Relaxed structures from a DFT study of these cases:
- Al on In's site with added H near the interface of amorphous HfO2 on amorphous In3GaZn2O8
- Al on In's site near the interface of amorphous HfO2 on amorphous In3GaZn2O8

They can include metastable forms and reference structures, such as a clean host or a free molecule. Learned potentials proposed many of the starting structures, and made any amorphous part.

A periodic cell (AlGa10HHf40In29O160Zn20, charge +1), relaxed in r2SCAN:
261
Lattice="11 0 0 0 11 0 0 0 26.6804" pbc="T T T"
O 4.364 5.752 0.321
In 1.739 9.258 0.277
O 5.095 0.01 0.519
O 3.494 8.267 0.73
Ga 0.832 4.091 0.754
O 10.521 5.411 0.918
In 9.629 1.833 0.956
Zn 5.112 1.879 1.082
O 0.421 7.79 1.133
O 7.014 5.301 1.433
Zn 6.92 7.395 1.423
O 7.43 9.67 1.489
O 8.866 7.353 1.573
In 9.637 9.392 1.809
O 0.604 2.611 1.92
O 0.727 10.204 1.932
In 1.898 0.948 1.989
O 1.957 5.058 1.983
In 4.886 9.508 1.967
In 3.681 6.509 2.11
Zn 7.246 0.402 2.339
In 8.9 5.279 2.336
O 3.595 2.151 2.404
Ga 0.752 6.464 2.416
O 9.261 0.405 2.494
O 6.441 2.261 2.527
Zn 5.957 4.113 2.482
O 9.16 3.208 2.742
O 5.409 7.609 2.771
O 3.154 10.407 2.948
Zn 3.039 3.795 3.253
O 2.143 7.333 3.31
O 4.612 5.017 3.472
O 5.804 10.691 3.576
O 10.53 5.918 3.676
In 1.583 9.243 3.75
Zn 4.277 0.87 3.815
O 10.302 9.071 3.91
Zn 7.803 2.431 3.955
In 0.003 3.37 3.969
O 7.913 5.622 4.231
O 0.701 1.261 4.279
In 9.982 0.094 4.546
In 5.802 6.573 4.661
In 9.285 7.365 4.712
O 1.88 3.877 4.769
O 8.044 0.675 4.931
O 7.323 8.079 4.907
In 6.67 9.925 5.345
O 3.52 1.314 5.477
O 7.071 3.088 5.646
O 9.791 3.617 5.626
O 3.881 6.877 5.717
Ga 8.106 4.645 5.839
O 1.91 9.22 5.818
In 1.569 1.22 6.23
In 2.636 5.221 6.158
O 6.342 5.485 6.353
O 4.788 9.669 6.394
O 9.958 7.95 6.592
Ga 3.41 8.412 6.597
O 10.743 10.997 6.557
Zn 5.514 3.572 6.81
Ga 4.29 0.394 6.882
In 7.664 1.434 6.924
Zn 0.404 9.148 7.05
O 7.557 10.352 7.2
O 5.607 1.556 7.372
O 3.829 4.169 7.445
O 8.853 5.324 7.425
O 1.003 5.49 7.367
In 10.566 3.942 7.656
O 2.769 0.338 7.897
O 0.865 2.254 7.93
Ga 9.208 7.046 7.962
O 9.105 2.282 8.079
Zn 6.444 6.03 8.158
O 2.895 8.051 8.376
In 10.315 0.508 8.567
O 6.373 4.037 8.77
O 7.59 7.531 8.758
Zn 1.462 6.618 8.872
O 0.617 9.686 8.986
In 7.112 9.653 9.075
O 10.506 6.981 9.303
Zn 5.466 1.33 9.372
Zn 2.121 1.992 9.376
In 4.357 4.437 9.479
In 2.779 9.914 9.487
O 5.078 10.402 9.526
O 7.325 1.174 9.716
In 8.036 3.306 9.768
O 10.025 4.201 9.787
O 5.284 6.413 9.755
O 9.14 9.973 9.764
O 4.014 2.428 9.862
O 2.647 5.556 10.105
Ga 10.615 8.686 10.334
O 10.41 1.18 10.503
O 2.324 0.483 10.811
Ga 9.764 5.84 10.775
In 3.637 7.264 10.817
In 6.957 7.045 11.008
O 1.379 7.743 11.07
O 1.645 2.94 11.155
O 7.945 5.223 11.165
O 6.748 9.115 11.168
In 8.512 0.515 11.271
O 9.161 7.592 11.301
O 3.636 9.193 11.388
Ga 5.223 10.126 11.529
Zn 0.647 0.203 11.685
In 10.614 2.965 11.667
O 8.504 2.644 11.81
In 3.6 1.958 11.905
In 1.977 4.793 11.995
O 4 4.072 12.082
O 5.461 0.907 12.225
O 10.8 5.134 12.156
O 10.953 9.472 12.155
O 5.198 6.796 12.464
Al 1.156 8.062 12.842
Zn 8.023 4.189 12.912
H 2.295 0.224 13.064
O 10.864 1.324 13.111
In 9.12 8.705 13.076
O 8.215 10.682 13.13
Ga 4.954 5.118 13.21
O 2.045 6.394 13.346
O 2.719 0.884 13.634
O 5.276 9.818 13.584
O 6.351 4.12 13.797
O 10.722 7.468 13.81
O 1.114 3.749 13.884
O 7.661 7.599 13.992
Zn 5.807 7.975 13.97
Hf 6.285 0.456 14.24
O 2.229 8.678 14.19
Hf 0.036 5.524 14.32
O 9.206 4.556 14.389
Zn 9.641 0.526 14.566
Zn 3.57 9.992 14.567
Hf 0.994 1.937 14.749
O 4.256 5.351 14.929
O 5.131 1.96 15.096
Hf 2.95 6.962 15.216
O 7.947 0.489 15.45
O 0.34 10.855 15.371
Zn 8.26 6.737 15.562
O 4.703 8.06 15.607
O 10.285 2.341 15.651
Hf 5.724 3.949 15.772
O 1.486 5.694 15.862
O 5.625 10.719 16.076
O 2.365 2.298 16.203
O 9.992 5.995 16.174
O 2.961 10.65 16.301
O 7.407 2.887 16.402
Hf 9.212 3.893 16.392
O 6.858 5.516 16.355
Hf 4.203 1.196 16.812
Hf 1.173 9.76 16.794
O 2.166 7.871 16.976
O 7.568 7.993 17.027
Hf 5.721 8.943 17.166
O 4.484 3.46 17.305
Hf 7.757 1.024 17.36
O 10.639 8.309 17.427
O 0.084 4.115 17.544
Hf 0.563 6.434 17.573
O 9.44 10.758 17.711
Hf 2 3.371 17.857
O 5.855 1.32 18.244
O 8.622 4.75 18.158
O 9.184 2.164 18.274
Hf 7.049 6.052 18.325
O 5.227 7.423 18.409
Hf 8.937 8.877 18.388
O 4.452 9.941 18.528
O 7.141 10.104 18.471
O 1.204 10.721 18.543
O 3.292 1.899 18.66
O 2.133 5.219 18.697
O 0.845 2.218 19.125
Hf 10.419 0.645 19.284
O 5.949 4.808 19.267
Hf 5.165 3.024 19.413
Hf 10.044 3.76 19.415
O 10.674 5.948 19.472
O 8.28 7.237 19.497
Hf 3.689 8.235 19.548
O 1.576 7.819 19.76
O 9.964 9.529 20.038
Hf 5.867 10.789 20.02
Hf 2.438 0.757 20.132
O 6.779 2.403 20.441
Hf 1.529 5.846 20.613
O 4.465 1.09 20.722
O 9.759 2.043 20.726
O 8.654 4.571 20.678
O 3.662 6.566 20.667
O 2.698 9.823 20.817
O 5.051 9.082 20.932
O 0.57 0.266 21.043
O 0.434 4.077 21.047
O 4.296 3.724 21.143
Hf 9.29 6.394 21.132
Hf 0.687 9.134 21.209
O 7.299 10.66 21.36
O 2.259 2.006 21.745
O 0.11 7.045 21.846
Hf 7.489 3.458 21.924
Hf 0.262 2.228 22.111
O 8.023 7.649 22.086
Hf 4.412 5.519 22.25
O 6.433 5.198 22.377
O 2.254 5.669 22.519
Hf 4.133 2.192 22.662
Hf 3.88 9.194 22.665
Hf 8.206 9.56 22.664
O 1.954 8.602 22.85
O 10.221 9.424 22.814
O 4.189 0.092 23.137
O 8.907 5.423 23.059
O 6.193 2.372 23.216
O 8.905 2.655 23.253
O 4.797 7.408 23.276
O 4.031 4.077 23.635
O 0.582 0.72 23.738
O 0.434 3.304 23.84
Hf 7.29 6.601 23.796
Hf 1.358 6.881 23.825
O 8.621 10.956 24.243
O 7.293 8.668 24.27
O 3.211 1.879 24.583
Hf 9.711 4.258 24.553
Hf 7.527 1.732 24.666
Hf 10.509 10.273 24.706
O 6.139 0.217 24.921
O 10.952 5.933 24.92
O 3.764 9.239 24.872
O 5.775 5.819 24.985
O 2.818 6.328 25.046
Hf 4.136 0.168 25.286
Hf 1.165 1.923 25.28
O 0.59 8.527 25.255
O 8.033 3.535 25.474
O 8.436 6.252 25.482
Hf 3.857 4.32 25.609
Hf 4.506 7.397 25.592
Hf 7.286 9.923 26.091
O 10.859 0.579 26.224
O 10.588 3.141 26.209
O 9.292 9.173 26.224
O 5.299 3.15 26.345
O 2.166 3.533 26.294
Zn 6.753 4.703 26.307
Hf 10.048 7.139 26.359
O 2.398 0.325 26.527
O 7.939 0.984 26.628
O 6.058 8.303 26.567

A periodic cell (AlGa10HHf40In29O160Zn20, charge -1), relaxed in r2SCAN:
261
Lattice="11 0 0 0 11 0 0 0 26.6804" pbc="T T T"
O 4.347 5.723 0.311
In 1.745 9.245 0.294
O 5.096 10.971 0.492
Ga 0.816 4.079 0.747
O 3.506 8.245 0.717
O 10.477 5.369 0.867
In 9.613 1.816 0.961
Zn 5.11 1.844 1.085
O 0.45 7.728 1.107
O 6.997 5.28 1.428
Zn 6.918 7.379 1.422
O 8.868 7.337 1.537
O 7.416 9.659 1.482
In 9.638 9.367 1.822
O 0.574 2.593 1.886
O 0.726 10.162 1.924
O 1.943 5.036 1.981
In 4.879 9.498 1.985
In 1.852 0.932 2.077
In 3.692 6.48 2.115
In 8.893 5.269 2.329
Zn 7.264 0.355 2.428
O 3.581 2.13 2.389
Ga 0.771 6.455 2.435
O 9.267 0.378 2.488
O 6.425 2.223 2.531
Zn 5.97 4.088 2.521
O 9.14 3.193 2.723
O 5.418 7.59 2.755
O 3.154 10.388 2.961
Zn 3.038 3.767 3.272
O 2.164 7.317 3.32
O 4.603 4.999 3.48
O 5.802 10.651 3.602
O 10.537 5.874 3.664
Zn 4.302 0.872 3.807
In 1.6 9.222 3.813
O 10.316 9.034 3.91
Zn 7.806 2.425 3.956
In 10.984 3.383 3.965
O 0.723 1.259 4.238
O 7.904 5.61 4.22
In 10.008 0.069 4.56
In 5.809 6.572 4.671
In 9.302 7.348 4.75
O 1.879 3.82 4.801
O 8.056 0.666 4.926
O 7.331 8.062 4.936
In 6.69 9.91 5.392
O 3.549 1.323 5.469
O 7.066 3.089 5.638
O 9.783 3.63 5.639
Ga 8.104 4.65 5.843
O 3.913 6.875 5.756
O 1.948 9.167 5.881
In 2.641 5.222 6.142
In 1.588 1.332 6.213
O 6.349 5.475 6.366
O 4.816 9.671 6.469
O 10.801 0.035 6.567
O 9.97 7.99 6.624
Ga 3.454 8.396 6.666
Zn 5.51 3.574 6.804
Ga 4.299 0.409 6.883
In 7.684 1.448 6.913
Zn 0.428 9.18 7.077
O 7.607 10.369 7.233
O 0.996 5.516 7.34
O 5.623 1.565 7.389
O 3.816 4.151 7.444
O 8.852 5.354 7.438
In 10.562 3.967 7.663
O 2.785 0.406 7.916
O 0.873 2.3 7.955
Ga 9.225 7.073 7.986
O 9.105 2.304 8.101
Zn 6.483 6.039 8.163
O 2.946 8.058 8.475
In 10.329 0.528 8.571
O 6.381 4.055 8.785
Zn 1.463 6.62 8.839
O 7.606 7.549 8.795
O 0.651 9.704 9.034
In 7.137 9.681 9.104
O 10.529 6.993 9.33
Zn 5.474 1.357 9.37
Zn 2.141 2.042 9.388
In 4.362 4.468 9.459
In 2.801 9.988 9.5
O 5.078 10.429 9.569
O 7.326 1.185 9.75
In 8.041 3.318 9.78
O 10.034 4.224 9.814
O 5.295 6.432 9.757
O 9.17 9.984 9.809
O 4.035 2.464 9.892
O 2.647 5.58 10.095
Ga 10.653 8.691 10.373
O 10.425 1.205 10.512
In 3.63 7.332 10.731
Ga 9.775 5.859 10.801
O 2.338 0.533 10.852
In 6.958 7.063 11.012
O 1.372 7.734 11.148
O 1.663 2.991 11.184
O 7.954 5.244 11.195
O 6.752 9.135 11.203
In 8.53 0.533 11.286
O 9.181 7.61 11.327
O 3.626 9.227 11.443
Ga 5.224 10.154 11.543
Zn 0.645 0.212 11.682
In 10.63 2.991 11.662
O 8.521 2.661 11.836
In 3.622 2.01 11.927
In 1.981 4.867 11.992
O 3.986 4.113 12.126
O 10.807 5.158 12.196
O 10.973 9.495 12.218
O 5.471 0.931 12.265
O 5.206 6.823 12.475
Zn 8.034 4.208 12.925
Al 1.155 8.082 12.909
H 2.291 0.304 13
O 10.885 1.348 13.122
In 9.121 8.722 13.092
O 8.22 10.702 13.149
Ga 4.966 5.156 13.224
O 2.043 6.418 13.419
O 2.721 0.889 13.644
O 5.276 9.84 13.622
O 6.354 4.132 13.805
O 1.131 3.781 13.93
O 10.713 7.483 13.862
O 7.668 7.627 14.027
Zn 5.812 7.994 13.965
Hf 6.31 0.464 14.247
O 2.189 8.7 14.307
O 9.2 4.591 14.419
Hf 0.053 5.541 14.358
Zn 3.533 10.054 14.505
Zn 9.666 0.534 14.561
Hf 1.006 1.965 14.753
O 4.271 5.359 14.959
O 5.14 1.961 15.106
Hf 2.978 6.965 15.267
O 0.356 10.873 15.392
O 7.98 0.504 15.453
Zn 8.284 6.721 15.559
O 4.733 8.056 15.62
O 10.295 2.356 15.656
Hf 5.734 3.947 15.774
O 1.504 5.714 15.915
O 5.689 10.744 16.119
O 2.382 2.296 16.213
O 10.009 5.992 16.218
O 3.004 10.655 16.294
O 7.41 2.881 16.413
Hf 9.216 3.893 16.405
O 6.876 5.507 16.362
Hf 4.231 1.196 16.827
Hf 1.224 9.751 16.764
O 7.581 7.981 17.032
O 2.248 7.866 17.071
Hf 5.735 8.941 17.165
O 4.503 3.452 17.315
Hf 7.755 1.005 17.361
O 10.675 8.313 17.418
O 0.093 4.1 17.563
Hf 0.587 6.44 17.62
O 9.435 10.744 17.708
Hf 2.007 3.359 17.868
O 8.619 4.73 18.173
O 5.867 1.313 18.272
O 9.191 2.144 18.274
Hf 7.056 6.05 18.327
O 5.238 7.417 18.408
Hf 8.955 8.862 18.374
O 4.453 9.932 18.52
O 7.152 10.083 18.487
O 1.219 10.706 18.519
O 3.304 1.892 18.667
O 2.146 5.202 18.72
O 0.859 2.192 19.123
Hf 10.432 0.624 19.272
O 5.94 4.821 19.271
Hf 5.179 3.026 19.427
Hf 10.045 3.735 19.423
O 10.671 5.921 19.483
O 8.297 7.226 19.494
Hf 3.657 8.212 19.504
O 1.543 7.784 19.748
O 9.969 9.519 20.027
Hf 5.861 10.757 20.021
Hf 2.448 0.738 20.127
O 6.79 2.438 20.457
Hf 1.524 5.819 20.631
O 4.475 1.075 20.722
O 9.775 2.01 20.72
O 8.659 4.55 20.675
O 3.647 6.574 20.668
O 2.695 9.79 20.785
O 5.045 9.059 20.91
O 0.582 0.237 21.032
O 0.438 4.051 21.047
O 4.274 3.717 21.134
Hf 9.288 6.372 21.14
Hf 0.685 9.114 21.206
O 7.293 10.65 21.362
O 2.26 1.981 21.739
O 0.104 7.022 21.853
Hf 7.496 3.473 21.955
Hf 0.264 2.196 22.122
O 8.027 7.631 22.082
Hf 4.404 5.512 22.248
O 6.42 5.196 22.369
O 2.251 5.655 22.524
Hf 3.887 9.166 22.649
Hf 4.136 2.176 22.662
Hf 8.211 9.546 22.658
O 1.958 8.585 22.832
O 10.228 9.403 22.801
O 8.88 5.382 23.046
O 4.174 0.069 23.12
O 6.189 2.362 23.208
O 8.919 2.63 23.247
O 4.809 7.387 23.262
O 4.03 4.064 23.625
O 0.581 0.702 23.734
O 0.442 3.287 23.828
Hf 7.277 6.593 23.803
Hf 1.355 6.876 23.836
O 7.29 8.662 24.25
O 8.63 10.942 24.216
O 3.217 1.868 24.571
Hf 9.717 4.232 24.556
Hf 7.528 1.706 24.658
Hf 10.505 10.249 24.712
O 6.136 0.197 24.896
O 10.944 5.915 24.895
O 3.776 9.21 24.852
O 5.768 5.793 24.982
O 2.817 6.312 25.031
O 0.594 8.507 25.245
Hf 4.127 0.142 25.279
Hf 1.166 1.888 25.295
O 8.012 3.528 25.442
O 8.434 6.246 25.457
Hf 3.853 4.29 25.603
Hf 4.504 7.377 25.604
Hf 7.276 9.913 26.096
O 10.85 0.547 26.216
O 10.573 3.099 26.177
O 9.283 9.154 26.204
O 5.288 3.111 26.328
O 2.145 3.53 26.271
Zn 6.735 4.667 26.316
Hf 10.044 7.12 26.356
O 2.39 0.307 26.495
O 6.081 8.263 26.532
O 7.943 0.969 26.592

A periodic cell (AlGa10HHf40In29O160Zn20, charge +3), relaxed in r2SCAN:
261
Lattice="11 0 0 0 11 0 0 0 26.6804" pbc="T T T"
O 4.341 5.717 0.346
In 1.722 9.226 0.268
O 5.075 10.989 0.514
Ga 0.833 4.064 0.74
O 3.475 8.238 0.739
O 10.508 5.376 0.921
In 9.632 1.813 0.957
Zn 5.088 1.862 1.065
O 0.404 7.768 1.136
O 6.995 5.279 1.444
Zn 6.907 7.371 1.428
O 7.419 9.64 1.483
O 8.854 7.324 1.588
In 9.613 9.372 1.805
O 0.573 2.59 1.906
O 0.699 10.196 1.911
In 1.885 0.935 1.953
O 1.939 5.024 1.993
In 4.873 9.488 1.961
In 3.663 6.488 2.132
Zn 7.223 0.414 2.26
In 8.878 5.254 2.348
O 3.567 2.15 2.372
Ga 0.733 6.434 2.407
O 9.229 0.389 2.49
O 6.398 2.257 2.543
Zn 5.909 4.107 2.478
O 9.128 3.188 2.778
O 5.399 7.593 2.778
O 3.139 10.403 2.926
Zn 3.016 3.768 3.263
O 2.114 7.305 3.324
O 4.587 5.005 3.512
O 5.803 10.695 3.541
O 10.518 5.891 3.679
In 1.556 9.232 3.694
Zn 4.279 0.875 3.768
O 10.28 9.076 3.919
Zn 7.735 2.427 3.985
In 10.975 3.398 3.961
O 0.66 1.291 4.256
O 7.907 5.63 4.263
In 9.952 0.115 4.521
In 5.812 6.582 4.666
In 9.274 7.366 4.701
O 1.865 3.851 4.801
O 7.323 8.095 4.933
O 8.029 0.702 4.981
In 6.667 9.954 5.309
O 3.519 1.374 5.422
O 7.079 3.11 5.715
O 9.803 3.686 5.655
O 3.88 6.918 5.696
O 1.885 9.29 5.756
Ga 8.109 4.663 5.877
In 2.651 5.252 6.106
In 1.561 1.261 6.162
O 6.351 5.53 6.393
O 4.777 9.722 6.364
O 10.718 0.045 6.545
Ga 3.388 8.48 6.51
O 9.967 7.904 6.609
Ga 4.281 0.452 6.819
Zn 5.501 3.633 6.872
In 7.656 1.444 6.991
Zn 0.368 9.187 6.964
O 7.482 10.362 7.209
O 1.01 5.532 7.338
O 5.57 1.614 7.376
O 3.814 4.294 7.513
O 8.837 5.299 7.534
In 10.602 3.976 7.636
O 2.756 0.394 7.84
O 0.871 2.284 7.917
Ga 9.241 7.026 7.997
O 9.14 2.326 8.125
Zn 6.437 6.086 8.192
O 2.856 8.145 8.285
In 10.408 0.585 8.561
Zn 1.546 6.715 8.717
O 6.331 4.13 8.828
O 7.639 7.54 8.832
O 0.561 9.68 8.917
In 6.992 9.656 9.046
Zn 2.198 2.011 9.28
Zn 5.403 1.396 9.359
O 10.559 7.052 9.408
In 2.741 9.951 9.422
In 4.301 4.563 9.549
O 7.268 1.272 9.625
O 4.984 10.458 9.554
In 8.047 3.43 9.699
O 9.031 10.025 9.719
O 10.108 4.274 9.838
O 5.305 6.476 9.845
O 4 2.537 9.874
O 2.569 5.906 10.22
Ga 10.415 8.828 10.215
O 10.486 0.999 10.588
O 2.307 0.556 10.698
Ga 9.829 5.917 10.842
In 7.044 7.11 11.037
O 1.677 3.097 11.137
In 3.843 7.281 11.136
O 6.612 9.133 11.139
In 8.445 0.601 11.155
O 8.049 5.313 11.214
O 9.192 7.759 11.431
O 3.475 9.222 11.426
In 10.662 2.906 11.48
Ga 5.109 10.182 11.518
O 8.548 2.698 11.69
O 0.579 9.04 11.714
Zn 0.847 0.139 11.927
In 3.519 1.978 11.888
O 4.014 4.218 12.006
In 1.993 4.939 12.033
O 5.391 0.934 12.223
O 10.874 5.356 12.273
O 5.391 6.806 12.577
Zn 8.048 4.144 12.883
O 8.095 10.788 12.997
O 10.876 1.504 13.121
O 2.311 6.834 13.118
Ga 5.023 5.103 13.225
In 9.092 8.935 13.157
Al 1.184 8.344 13.25
O 2.563 0.939 13.511
O 5.165 9.846 13.601
O 6.393 4.067 13.779
O 0.038 9.92 13.844
O 1.339 3.901 13.916
Zn 5.893 8.08 14.024
O 10.743 7.453 14.086
O 7.76 7.713 14.083
Hf 6.278 0.45 14.215
Zn 3.369 10.339 14.317
O 9.253 4.322 14.389
Hf 10.972 5.346 14.386
Zn 9.615 0.919 14.499
Hf 1.24 2.066 14.633
O 2.182 8.757 14.683
O 4.244 5.287 14.91
H 10.672 7.782 15.003
O 5.129 1.921 15.077
O 0.171 10.534 15.192
Hf 3.102 6.966 15.318
O 8.01 0.463 15.362
Zn 8.209 6.666 15.602
O 10.523 2.304 15.68
O 4.841 7.971 15.651
Hf 5.764 3.881 15.775
O 1.458 5.873 15.807
O 5.763 10.725 16.122
O 2.443 2.372 16.215
O 9.944 5.864 16.177
O 2.971 10.761 16.219
O 7.43 2.792 16.359
O 6.84 5.462 16.372
Hf 9.244 3.751 16.474
Hf 1.396 9.584 16.768
Hf 4.29 1.172 16.86
O 7.612 7.931 17.029
O 2.451 7.846 17.219
Hf 5.776 8.917 17.204
Hf 7.762 0.896 17.317
O 4.604 3.383 17.334
O 10.745 8.211 17.279
O 0.13 4.094 17.57
O 9.461 10.679 17.645
Hf 0.595 6.323 17.668
Hf 2.025 3.293 17.922
O 9.224 2.1 18.175
O 8.609 4.656 18.169
O 5.923 1.254 18.292
Hf 9.009 8.797 18.329
Hf 7.044 6.009 18.359
O 5.28 7.381 18.424
O 4.451 9.908 18.483
O 7.198 10.014 18.487
O 1.264 10.619 18.455
O 3.341 1.839 18.669
O 2.159 5.181 18.683
O 0.879 2.102 19.093
Hf 10.466 0.552 19.228
O 5.952 4.792 19.33
Hf 10.028 3.678 19.448
Hf 5.225 2.975 19.461
O 10.655 5.861 19.484
O 8.318 7.186 19.481
Hf 3.627 8.149 19.457
O 1.503 7.714 19.724
O 10.017 9.461 19.957
Hf 5.883 10.696 20.038
Hf 2.481 0.666 20.121
O 6.822 2.412 20.487
O 4.501 1.023 20.725
O 9.798 1.938 20.669
O 8.676 4.504 20.701
Hf 1.519 5.775 20.652
O 3.617 6.534 20.656
O 2.695 9.71 20.754
O 5.045 9.019 20.888
O 0.601 0.172 20.993
O 0.472 3.977 21.008
O 4.273 3.668 21.141
Hf 9.268 6.345 21.158
Hf 0.684 9.057 21.204
O 7.318 10.623 21.363
O 2.27 1.912 21.724
O 0.094 6.969 21.852
Hf 7.481 3.459 21.995
Hf 0.278 2.124 22.098
O 8.009 7.606 22.093
Hf 4.391 5.473 22.244
O 6.404 5.178 22.388
O 2.24 5.619 22.537
Hf 3.887 9.118 22.632
Hf 4.139 2.135 22.669
Hf 8.188 9.518 22.682
O 1.95 8.543 22.826
O 10.205 9.382 22.787
O 4.191 0.018 23.117
O 8.859 5.356 23.065
O 6.184 2.335 23.237
O 8.908 2.593 23.253
O 4.795 7.35 23.265
O 4.025 4.032 23.633
O 0.583 0.661 23.714
O 0.438 3.242 23.804
Hf 7.253 6.57 23.814
Hf 1.352 6.844 23.852
O 7.261 8.63 24.275
O 8.612 10.907 24.257
Hf 9.723 4.194 24.541
O 3.207 1.815 24.562
Hf 7.518 1.688 24.682
Hf 10.502 10.229 24.699
O 6.132 0.175 24.922
O 10.928 5.888 24.912
O 3.744 9.177 24.86
O 5.75 5.778 25.007
O 2.805 6.283 25.059
O 0.581 8.481 25.243
Hf 4.125 0.103 25.271
Hf 1.168 1.88 25.263
O 8.035 3.502 25.464
O 8.405 6.242 25.491
Hf 3.864 4.291 25.612
Hf 4.487 7.36 25.617
Hf 7.278 9.878 26.09
O 10.844 0.548 26.2
O 10.593 3.108 26.19
O 9.285 9.133 26.221
O 5.311 3.121 26.332
O 2.168 3.486 26.285
Zn 6.766 4.67 26.315
Hf 10.026 7.097 26.363
O 2.382 0.283 26.505
O 6.04 8.274 26.573
O 7.924 0.958 26.651
